Relaxed surfaces of Mn4GeSi (P4mm)

Miller indices refer to the conventional cell with roughly a = 3.7 Å, c = 6.3 Å. A slab's termination, or an adsorbate's site, needn't be the most stable one. Unless it was free, the lattice is the bulk crystal's, which may come from another functional.

A (001) slab (2 Ge, 8 Mn and 2 Si atoms, net moment 0.1 μB), relaxed in r2SCAN with the first 4 atoms held:
12
Lattice="3.6679 0 0 0 3.6679 0 0 0 24.9758" pbc="T T F"
Si 0 0 10.973
Mn 1.834 1.834 11.496
Mn 0 0 13.48
Ge 1.834 1.834 14.037
Mn 0 0 7.253
Ge 1.834 1.834 7.578
Mn 1.834 0 9.381
Mn 0 1.834 9.381
Mn 1.834 0 15.739
Mn 0 1.834 15.739
Si 0 0 17.385
Mn 1.834 1.834 17.783

A (111) slab (10 Ge, 40 Mn and 10 Si atoms), relaxed in r2SCAN with the first 18 atoms held:
60
Lattice="5.1872 0 0 0 13.6999 0 0 0 25.0421" pbc="T T F"
Ge 0 3.318 10.701
Ge 2.594 10.168 10.701
Si 2.594 6.35 11.941
Si 0 13.2 11.941
Mn 0 6.834 12.139
Mn 2.594 13.684 12.139
Mn 1.297 4.395 12.542
Mn 3.89 4.395 12.542
Mn 1.297 11.245 12.542
Mn 3.89 11.245 12.542
Mn 0 1.82 12.89
Mn 2.594 8.67 12.89
Ge 2.594 2.336 13.101
Ge 0 9.185 13.101
Si 0 5.368 14.342
Si 2.594 12.218 14.342
Mn 2.594 5.852 14.54
Mn 0 12.702 14.54
Si 0 1.516 7.155
Si 2.594 8.366 7.155
Mn 2.594 1.926 7.488
Mn 0 8.776 7.488
Mn 1.292 6.403 7.651
Mn 3.895 6.403 7.651
Mn 1.302 13.253 7.651
Mn 3.886 13.253 7.651
Mn 0 3.765 8.129
Mn 2.594 10.615 8.129
Ge 2.594 4.316 8.175
Ge 0 11.166 8.175
Si 2.594 0.485 9.573
Si 0 7.334 9.573
Mn 0 0.961 9.784
Mn 2.594 7.811 9.784
Mn 1.3 5.375 10.127
Mn 3.887 5.375 10.127
Mn 1.293 12.225 10.127
Mn 3.894 12.225 10.127
Mn 2.594 2.819 10.472
Mn 0 9.669 10.472
Mn 1.302 3.417 14.959
Mn 3.885 3.417 14.959
Mn 1.292 10.267 14.959
Mn 3.896 10.267 14.959
Mn 2.594 0.832 15.317
Mn 0 7.682 15.317
Ge 0 1.357 15.492
Ge 2.594 8.207 15.492
Si 2.594 4.424 16.792
Si 0 11.273 16.792
Mn 0 4.958 16.865
Mn 2.594 11.808 16.865
Mn 1.299 2.401 17.458
Mn 3.889 2.401 17.458
Mn 1.295 9.251 17.458
Mn 3.892 9.251 17.458
Mn 2.594 6.75 17.62
Mn 0 13.6 17.62
Ge 2.594 0.35 18.048
Ge 0 7.2 18.048
